Relaxed structures from a DFT study of an interstitial O2 molecule in amorphous In-Ga-Zn oxide (In:Ga:Zn = 4:1:1)

They can include metastable forms and reference structures, such as a clean host or a free molecule. Learned potentials proposed many of the starting structures, and made any amorphous part.

A periodic cell (Ga12In48O104Zn12, charge -2), relaxed in HSE06:
176
Lattice="13.2307 0 0 0 13.2307 0 0 0 13.2307" pbc="T T T"
O 6.052 7.035 0.033
Ga 2.561 9.925 0.15
O 12.889 2.343 0.274
O 0.757 9.723 0.318
In 8.006 0.233 0.393
O 11.001 4.668 0.438
O 6.346 12.275 0.374
Ga 11.082 2.868 0.533
In 7.263 8.721 0.45
O 3.463 2.116 0.56
In 9.409 5.993 0.672
Ga 12.704 8.344 0.872
In 12.857 11.384 0.929
In 4.55 5.833 0.956
In 7.153 3.673 1.181
O 11.493 9.769 1.183
O 8.687 10.085 1.154
O 1.063 12.92 1.221
In 1.767 3.4 1.304
O 11.117 7.14 1.438
O 11.41 12.8 1.504
O 3.725 12.958 1.583
O 3.377 10.345 1.728
Zn 5.09 11.563 1.684
O 0.39 5.096 1.825
Ga 4.493 1.323 1.953
O 8.338 7.444 1.979
In 12.783 1.078 2.129
O 6.248 1.954 2.115
O 3.18 4.689 2.135
O 6.156 9.787 2.103
O 8.663 4.574 2.25
O 3.599 7.273 2.209
O 10.949 2.324 2.293
Zn 1.882 6.351 2.409
O 0.403 7.716 2.432
In 10.001 8.805 2.354
O 5.947 5.117 2.547
O 8.407 13.074 2.496
Zn 2.209 11.765 2.556
In 7.61 11.049 2.916
O 0.964 2.366 2.985
In 4.487 8.925 2.962
O 0.417 10.809 3.103
In 12.072 6.257 3.162
In 10.359 12.495 3.231
O 5.861 12.505 3.314
O 3.857 2.123 3.439
In 7.44 6.353 3.461
In 10.033 3.539 3.686
In 4.636 3.997 3.742
O 9.593 10.518 3.691
In 7.075 1.088 3.89
O 11.362 8.24 3.921
O 12.2 0.152 4.031
In 0.072 9.027 4.056
O 10.446 5.472 4.218
O 2.002 12.62 4.265
O 5.915 7.836 4.361
In 2.355 1.321 4.503
O 3.882 10.167 4.48
O 8.495 2.51 4.6
Zn 0.189 3.578 4.587
O 0.192 5.565 4.687
O 8.624 7.906 4.94
In 0.199 11.911 4.956
O 5.916 2.793 5.063
O 6.947 10.759 5.059
In 5.045 11.871 5.142
O 11.606 2.951 5.22
O 3.894 5.196 5.196
O 7.524 5.347 5.238
O 1.509 8.05 5.239
O 9.717 12.983 5.152
Zn 4.633 6.859 5.274
In 10.367 9.284 5.499
O 1.561 2.736 5.63
O 12.294 10.207 5.645
O 6.62 0.185 5.793
In 11.347 0.903 5.846
Ga 7.51 3.588 5.783
In 7.117 8.893 5.904
O 3.825 0.265 5.988
In 9.365 6.185 6.014
Ga 0.926 6.492 6.108
In 2.9 9.409 6.143
In 8.242 12.062 6.219
O 10.691 7.573 6.71
O 1.534 10.884 6.668
In 5.295 1.619 6.766
O 3.848 7.705 6.816
O 12.745 12.836 6.755
O 9.003 10.164 6.856
O 9.405 4.333 6.97
Zn 3.627 4.8 7.033
O 4.394 10.889 7.002
O 1.649 5.085 7.165
In 11.253 3.496 7.327
O 10.161 1.682 7.395
In 2.744 12.38 7.431
O 3.873 2.955 7.565
O 6.973 3.402 7.566
Zn 12.891 10.851 7.565
In 1.687 2.792 7.665
O 12.863 2.294 7.784
O 0.355 7.166 7.771
O 6.399 8.671 7.879
O 8.144 6.308 8.113
O 8.22 12.581 8.185
O 1.975 0.833 8.415
In 11.719 7.685 8.412
O 12.088 5.099 8.514
Ga 8.196 4.493 8.566
In 4.714 7.295 8.647
O 11.613 9.746 8.649
Ga 9.419 0.67 8.666
Zn 9.648 10.405 8.722
In 12.976 0.469 8.807
O 5.357 1.065 8.807
O 4.3 5.329 8.809
Ga 0.739 5.478 8.778
O 10.892 12.729 8.826
In 5.057 10.52 8.905
Zn 5.364 3.515 9.024
Ga 7.606 7.763 9.04
O 0.356 11.786 9.291
O 3.436 11.935 9.39
Zn 6.875 0.075 9.463
O 1.406 3.749 9.569
O 8.864 8.867 9.709
O 9.624 4.066 9.8
O 4.111 8.896 9.796
In 3.51 0.942 9.937
O 10.494 11.904 9.955
O 8.453 1.223 10.104
O 6.981 4.113 10.148
Ga 11.133 5.044 10.128
O 6.274 11.574 10.12
O 1.637 6.303 10.176
O 10.924 6.905 10.218
O 6.321 7.155 10.256
Zn 1.986 11.118 10.363
O 0.864 9.569 10.498
O 12.175 1.332 10.553
O 4.168 2.983 10.598
In 12.279 10.609 10.573
In 2.928 4.712 10.785
Ga 9.845 8.151 11.135
O 1.855 1.095 11.325
In 0.392 2.629 11.345
In 8.549 2.946 11.329
O 12.311 4.343 11.281
In 1.348 7.879 11.404
In 6.478 5.516 11.679
In 4.817 8.065 11.675
O 10.83 9.555 11.664
In 10.959 0.2 11.802
O 4.527 0.384 11.756
O 4.231 5.969 11.809
In 5.318 11.641 11.945
O 3.011 11.344 12.226
O 12.338 11.93 12.192
In 5.076 2.317 12.345
O 5.855 9.675 12.387
O 1.578 4.142 12.514
O 8.805 7.528 12.482
O 9.985 1.953 12.619
O 2.972 8.341 12.584
O 9.363 12.384 12.582
O 8.19 4.666 12.673
O 13.124 7.225 12.686
O 7.178 1.992 12.777
In 2.58 0.154 13.015
In 12.928 5.226 13.066
Zn 10.058 10.654 13.068
O 5.529 4.168 13.187
